Relaxed surfaces of W9S11Se6 (C2/m)

Miller indices refer to the conventional cell with roughly a = 16.5 Å, b = 9.5 Å, c = 12.9 Å, beta = 90.2°. A slab's termination, or an adsorbate's site, needn't be the most stable one. Unless it was free, the lattice is the bulk crystal's, which may come from another functional.

A (001) slab (22 S, 12 Se and 18 W atoms), relaxed in r2SCAN+rVV10:
52
Lattice="9.5321 0 0 -4.763 8.2568 0 0 0 24.4122" pbc="T T F"
Se 1.627 0.862 7.364
Se 4.73 0.863 7.364
Se -0.026 3.729 7.364
Se 6.385 3.728 7.364
Se 1.526 6.417 7.364
Se 4.835 6.417 7.364
S 7.944 0.917 7.492
S 3.179 3.669 7.54
W -0.017 1.824 9.052
W 3.179 1.83 9.083
W 6.375 1.824 9.054
W 1.587 4.589 9.083
W 4.772 4.589 9.083
W -1.586 4.688 9.11
W -3.087 7.289 9.111
W -0.084 7.289 9.11
W 3.181 7.36 9.052
S 1.574 0.893 10.614
S 4.782 0.892 10.613
S 7.946 0.916 10.619
S -0.027 3.668 10.614
S 3.18 3.669 10.646
S 6.386 3.669 10.613
S 1.579 6.447 10.614
S 4.782 6.447 10.614
S -1.585 6.421 10.736
S 6.354 1.836 13.676
S -0.013 1.81 13.798
S 3.19 1.81 13.798
S -1.616 4.588 13.799
S 1.59 4.588 13.766
S 4.796 4.589 13.798
S -3.177 7.341 13.793
S -0.013 7.365 13.799
S 3.195 7.364 13.798
W 4.853 0.968 15.302
W 7.856 0.968 15.301
W 6.355 3.569 15.302
W -0.003 3.668 15.329
W 3.182 3.668 15.329
W 1.591 6.426 15.329
W 1.588 0.896 15.36
W -1.606 6.433 15.359
W 4.786 6.433 15.36
S 1.59 4.587 16.873
S -3.175 7.34 16.92
Se -0.066 1.84 17.048
Se 3.243 1.84 17.048
Se -1.616 4.529 17.048
Se 4.796 4.528 17.048
Se 0.039 7.394 17.048
Se 3.142 7.395 17.048

A (001) slab with CO added as an adsorbate (1 C, 1 O, 22 S, 12 Se and 18 W atoms), relaxed in r2SCAN+rVV10 with the first 26 atoms held:
54
Lattice="9.5321 0 0 -4.763 8.2568 0 0 0 24.4122" pbc="T T F"
Se 1.627 0.862 6.114
Se 4.73 0.863 6.114
Se -0.026 3.729 6.114
Se 6.385 3.728 6.114
Se 1.526 6.417 6.114
Se 4.835 6.417 6.114
S 7.944 0.917 6.242
S 3.179 3.669 6.29
W -0.017 1.824 7.802
W 3.179 1.83 7.833
W 6.375 1.824 7.804
W 1.587 4.589 7.833
W 4.772 4.589 7.833
W 3.181 7.36 7.802
W -1.586 4.688 7.86
W -3.087 7.289 7.861
W -0.084 7.289 7.86
S 1.574 0.893 9.364
S 4.782 0.892 9.363
S 7.946 0.916 9.369
S -0.027 3.668 9.364
S 3.18 3.669 9.396
S 6.386 3.669 9.363
S 1.579 6.447 9.364
S 4.782 6.447 9.364
S -1.585 6.421 9.486
S 6.359 1.825 12.475
S -1.561 4.586 12.529
S 1.595 4.563 12.514
S 4.75 4.587 12.527
S -3.171 7.337 12.514
S -0.003 7.329 12.511
S 3.195 7.327 12.509
S -0.019 1.811 12.557
S 3.207 1.81 12.558
W 1.593 0.892 14.084
W 4.858 0.858 14.064
W 7.861 0.857 14.062
W 0.006 3.675 14.086
W 3.184 3.675 14.086
W 6.36 3.654 14.057
W -1.591 6.428 14.087
W 1.595 6.411 14.068
W 4.782 6.428 14.087
C 6.359 2.045 15.403
S 1.595 4.581 15.629
S -3.17 7.341 15.641
Se -0.038 1.806 15.782
Se 3.226 1.807 15.783
Se -1.597 4.575 15.804
Se 4.786 4.575 15.804
Se 0.038 7.336 15.815
Se 3.153 7.337 15.814
O 6.36 1.92 16.604

A (001) slab (22 S, 12 Se and 18 W atoms), relaxed in HSE06+D4 with the first 26 atoms held:
52
Lattice="9.5321 0 0 -4.763 8.2568 0 0 0 24.4122" pbc="T T F"
Se 1.627 0.862 6.114
Se 4.73 0.863 6.114
Se -0.026 3.729 6.114
Se 6.385 3.728 6.114
Se 1.526 6.417 6.114
Se 4.835 6.417 6.114
S 7.944 0.917 6.242
S 3.179 3.669 6.29
W -0.017 1.824 7.802
W 3.179 1.83 7.833
W 6.375 1.824 7.804
W 1.587 4.589 7.833
W 4.772 4.589 7.833
W 3.181 7.36 7.802
W -1.586 4.688 7.86
W -3.087 7.289 7.861
W -0.084 7.289 7.86
S 1.574 0.893 9.364
S 4.782 0.892 9.363
S 7.946 0.916 9.369
S -0.027 3.668 9.364
S 3.18 3.669 9.396
S 6.386 3.669 9.363
S 1.579 6.447 9.364
S 4.782 6.447 9.364
S -1.585 6.421 9.486
S 6.365 1.83 12.243
S 1.599 4.582 12.318
S -3.167 7.335 12.348
S -0.005 1.802 12.353
S 3.202 1.801 12.352
S -1.609 4.582 12.354
S 4.809 4.583 12.352
S -0.004 7.361 12.354
S 3.206 7.361 12.353
W 4.862 0.961 13.846
W 7.868 0.961 13.846
W 6.366 3.565 13.846
W 1.598 0.889 13.898
W 0.008 3.663 13.866
W 3.191 3.662 13.865
W -1.597 6.428 13.897
W 1.6 6.42 13.866
W 4.797 6.428 13.898
S 1.6 4.581 15.397
S -3.165 7.334 15.447
Se -0.051 1.836 15.573
Se 3.249 1.836 15.572
Se -1.602 4.526 15.573
Se 4.802 4.525 15.572
Se 0.048 7.383 15.573
Se 3.153 7.384 15.573

A (001) slab with CO added as an adsorbate (1 C, 1 O, 22 S, 12 Se and 18 W atoms), relaxed in HSE06+D4 with the first 26 atoms held:
54
Lattice="9.5321 0 0 -4.763 8.2568 0 0 0 24.4122" pbc="T T F"
Se 1.627 0.862 6.114
Se 4.73 0.863 6.114
Se -0.026 3.729 6.114
Se 6.385 3.728 6.114
Se 1.526 6.417 6.114
Se 4.835 6.417 6.114
S 7.944 0.917 6.242
S 3.179 3.669 6.29
W -0.017 1.824 7.802
W 3.179 1.83 7.833
W 6.375 1.824 7.804
W 1.587 4.589 7.833
W 4.772 4.589 7.833
W 3.181 7.36 7.802
W -1.586 4.688 7.86
W -3.087 7.289 7.861
W -0.084 7.289 7.86
S 1.574 0.893 9.364
S 4.782 0.892 9.363
S 7.946 0.916 9.369
S -0.027 3.668 9.364
S 3.18 3.669 9.396
S 6.386 3.669 9.363
S 1.579 6.447 9.364
S 4.782 6.447 9.364
S -1.585 6.421 9.486
S 6.36 1.845 12.32
S 3.196 7.348 12.348
S -0.002 7.35 12.35
S -0.021 1.828 12.395
S 3.21 1.827 12.395
S -1.559 4.604 12.369
S 1.595 4.58 12.352
S 4.75 4.606 12.367
S -3.171 7.356 12.352
W 1.594 0.909 13.906
W 4.861 0.877 13.888
W 7.86 0.876 13.887
W 0.007 3.692 13.909
W 3.183 3.692 13.908
W 6.361 3.676 13.885
W -1.59 6.448 13.908
W 1.597 6.426 13.889
W 4.782 6.448 13.909
C 6.361 2.089 15.253
S 1.596 4.599 15.439
S -3.169 7.359 15.451
Se -0.036 1.823 15.589
Se 3.224 1.823 15.59
Se -1.592 4.6 15.612
Se 4.783 4.599 15.612
Se 0.04 7.352 15.621
Se 3.153 7.352 15.621
O 6.357 1.955 16.44
